Relaxed surfaces of LaCa3Co2Ni2N4 (Cmm2)

Miller indices refer to the conventional cell with roughly a = 7.1 Å, b = 7.2 Å, c = 7.2 Å. A slab's termination, or an adsorbate's site, needn't be the most stable one. Unless it was free, the lattice is the bulk crystal's, which may come from another functional.

A (001) slab (6 Ca, 4 Co, 2 La, 8 N and 4 Ni atoms, net moment 2.9 μB), relaxed in r2SCAN with the first 10 atoms held:
24
Lattice="5.0766 0 0 0.0413 5.0749 0 0 0 29.9265" pbc="T T F"
Ni 2.538 0 13.246
N 3.811 1.274 13.242
Ni 0.021 2.537 13.243
N 1.307 3.801 13.242
Ca 2.559 2.537 14.947
Ca 0 0 14.979
Co 2.538 0 16.737
N 1.288 1.278 16.738
Co 0.021 2.537 16.736
N 3.83 3.797 16.738
Ca 2.559 2.537 8.12
Co 2.538 0 9.652
N 1.365 1.354 9.716
Co 0.021 2.537 9.66
N 3.753 3.721 9.716
La 0 0 11.412
Ca 2.559 2.537 11.546
La 0 0 18.542
Ca 2.559 2.537 18.776
Ni 2.538 0 20.395
N 3.875 1.21 20.365
Ni 0.021 2.537 20.392
N 1.243 3.865 20.365
Ca 0 0 21.946

A (001) slab (6 Ca, 4 Co, 2 La, 8 N and 4 Ni atoms, net moment 3 μB), relaxed in r2SCAN with the first 12 atoms held:
24
Lattice="5.0766 0 0 0.0413 5.0749 0 0 0 28.1378" pbc="T T F"
Ni 2.538 0 11.457
N 3.811 1.274 11.454
Ni 0.021 2.537 11.454
N 1.307 3.801 11.454
Ca 0 0 13.191
Ca 2.559 2.537 13.159
Co 2.538 0 14.949
N 1.288 1.278 14.95
Co 0.021 2.537 14.947
N 3.83 3.797 14.95
La 0 0 16.809
Ca 2.559 2.537 16.81
Co 2.538 0 7.81
N 1.301 1.284 7.944
Co 0.021 2.537 7.887
N 3.817 3.791 7.944
La 0 0 9.585
Ca 2.559 2.537 9.614
N 3.819 1.267 18.613
N 1.299 3.808 18.613
Ni 2.538 0 18.653
Ni 0.021 2.537 18.655
Ca 2.559 2.537 20.176
Ca 0 0 20.254

A (021) slab (12 Ca, 8 Co, 4 La, 16 N and 8 Ni atoms, net moment 6 μB), relaxed in r2SCAN with the first 20 atoms held:
48
Lattice="7.1491 0 0 3.5756 7.9865 0 0 0 27.6969" pbc="T T F"
Co 1.787 3.918 11.804
N 3.574 3.926 11.794
Co 5.361 3.919 11.804
N 7.149 3.915 11.816
N 5.353 7.974 11.836
N 8.945 7.974 11.835
Ca 3.573 1.537 12.619
Ca 7.148 1.509 12.605
Ni 5.361 7.164 13.445
Ni 8.936 7.161 13.444
La 3.573 4.767 14.252
Ca 7.148 4.767 14.252
Co 1.786 2.293 15.02
N 3.573 2.289 15.032
Co 5.36 2.292 15.02
N 7.147 2.3 15.01
N 5.369 6.348 15.051
N 8.927 6.347 15.052
Ca 3.573 7.898 15.835
Ca 7.148 7.869 15.821
La 7.147 0.269 7.822
Ca 3.573 0.202 8.024
Co 5.359 5.746 8.541
Co 8.941 5.748 8.542
N 1.729 1.618 8.601
N 5.42 1.618 8.601
N 3.575 5.733 8.563
N 7.149 5.753 8.557
Ca 3.575 3.246 9.257
Ca 7.148 3.286 9.285
Ni 1.766 0.833 10.254
Ni 5.381 0.832 10.256
Ca 3.576 6.416 11.004
La 7.146 6.391 11.036
Ni 5.378 5.523 16.654
Ni 8.916 5.527 16.654
Ca 3.571 3.013 17.506
La 7.147 3.08 17.591
Co 1.797 0.619 18.203
N 3.572 0.581 18.204
Co 5.347 0.622 18.202
N 7.146 0.641 18.183
N 5.419 4.744 18.288
N 8.874 4.738 18.287
Ca 3.571 6.343 18.901
Ca 7.146 6.283 19.058
Ni 2.422 4.096 19.804
Ni 4.726 4.096 19.801

A (011) slab (15 Ca, 10 Co, 5 La, 20 N and 10 Ni atoms, net moment 7.1 μB), relaxed in r2SCAN with the first 24 atoms held:
60
Lattice="7.1491 0 0 0.0021 10.1363 0 0 0 27.1" pbc="T T F"
N 1.796 1.272 11.677
N 5.353 1.271 11.678
Ca 0 2.493 12.913
Ca 3.575 2.47 12.89
Co 1.788 5.01 12.896
N 3.575 5.002 12.906
Co 5.362 5.009 12.895
N 7.149 5.02 12.888
Ni 1.789 10.127 12.945
Ni 5.363 10.129 12.947
Ca 0.001 7.6 12.952
La 3.576 7.599 12.952
N 1.78 8.845 14.212
N 5.371 8.846 14.211
Co 1.787 2.447 15.429
Co 5.361 2.448 15.43
N 7.149 2.439 15.439
N 3.574 2.457 15.422
Ca 7.15 10.044 15.424
Ca 3.576 10.066 15.447
Ca 3.575 5.037 15.486
La 7.149 5.037 15.486
Ni 1.788 7.566 15.481
Ni 5.362 7.564 15.479
Co 5.356 0.073 7.849
La 3.574 2.731 7.779
Ca 0.009 7.75 7.837
N 0 0.086 7.865
Co 1.793 0.078 7.851
N 3.575 0.079 7.853
Ca 7.148 2.538 7.932
Ca 3.578 7.71 7.864
Ni 1.234 5.069 7.977
Ni 5.922 5.072 7.963
N 1.841 3.75 9.053
N 5.306 3.762 9.057
Ca 3.572 5.046 10.346
Co 1.786 7.547 10.305
Co 5.368 7.547 10.303
N 3.577 7.558 10.291
La 7.146 0.021 10.434
Ca 3.575 0.056 10.407
Ni 1.834 2.527 10.391
Ni 5.318 2.525 10.385
Ca 7.146 5.01 10.419
N 0.002 7.573 10.361
N 1.793 6.318 16.756
N 5.355 6.326 16.76
Ni 1.785 4.943 17.886
Ni 5.365 4.945 17.882
Co 1.783 9.796 17.892
N 3.572 9.788 17.892
Co 5.365 9.806 17.906
N 7.15 9.841 17.916
Ca 3.576 7.376 17.99
Ca 7.143 7.427 18.024
Ca 0.006 2.252 18.14
La 3.577 2.305 18.298
N 1.759 3.538 18.823
N 5.399 3.53 18.801

A (101) slab (15 Ca, 10 Co, 5 La, 20 N and 10 Ni atoms, net moment 4.7 μB), relaxed in r2SCAN with the first 24 atoms held:
60
Lattice="7.2074 0 0 -0.0021 10.0949 0 0 0 27.0521" pbc="T T F"
N 3.604 0.017 11.648
Ca 0 2.503 11.622
Ca 3.604 2.48 11.599
Co 1.801 5.009 11.604
Co 5.405 5.01 11.605
N 0.001 0.005 11.66
Ni 1.802 0.013 11.656
Ni 5.406 0.011 11.654
Ca -0.001 7.589 11.661
La 3.603 7.589 11.661
N 1.814 3.745 12.867
N 5.393 3.745 12.868
Co 1.802 2.478 14.129
Co 5.406 2.477 14.128
Ca -0.001 10.044 14.123
Ca 3.603 10.066 14.145
La 0 5.058 14.184
Ca 3.604 5.058 14.185
N -0.001 7.58 14.171
Ni 1.801 7.575 14.178
N 3.604 7.568 14.183
Ni 5.405 7.577 14.18
N 1.79 1.213 15.391
N 5.419 1.214 15.391
N 1.813 9.02 8.261
N 5.36 9.003 8.316
La 7.19 0.116 8.849
Ca 3.59 0.179 8.938
Ca 3.614 5.145 9.065
Ca 7.193 5.19 9.082
N 3.6 2.741 9.165
Ni 1.802 2.789 9.193
Ni 5.398 2.785 9.194
N 7.204 2.791 9.176
Co 1.812 7.618 9.2
Co 5.375 7.605 9.25
N 1.79 6.23 10.34
N 5.416 6.229 10.362
Ca 3.6 7.496 16.591
Ca 0 2.499 16.687
La 3.602 2.524 16.677
Ca -0.001 7.522 16.666
Co 1.761 10.075 16.679
Co 5.439 10.076 16.68
N 0 5.032 16.769
N 3.607 5.038 16.784
Ni 1.804 5.119 16.899
Ni 5.405 5.102 16.876
N 1.764 8.845 17.978
N 5.429 8.84 17.978
Co 1.96 7.356 19.008
Co 5.227 7.396 19.038
Ni 1.806 2.31 19.149
Ca 3.598 9.982 19.134
N -0.001 2.312 19.161
N 3.604 2.306 19.188
Ni 5.402 2.316 19.153
Ca 0.011 4.748 19.183
Ca 3.598 4.74 19.276
La 0 9.96 19.291
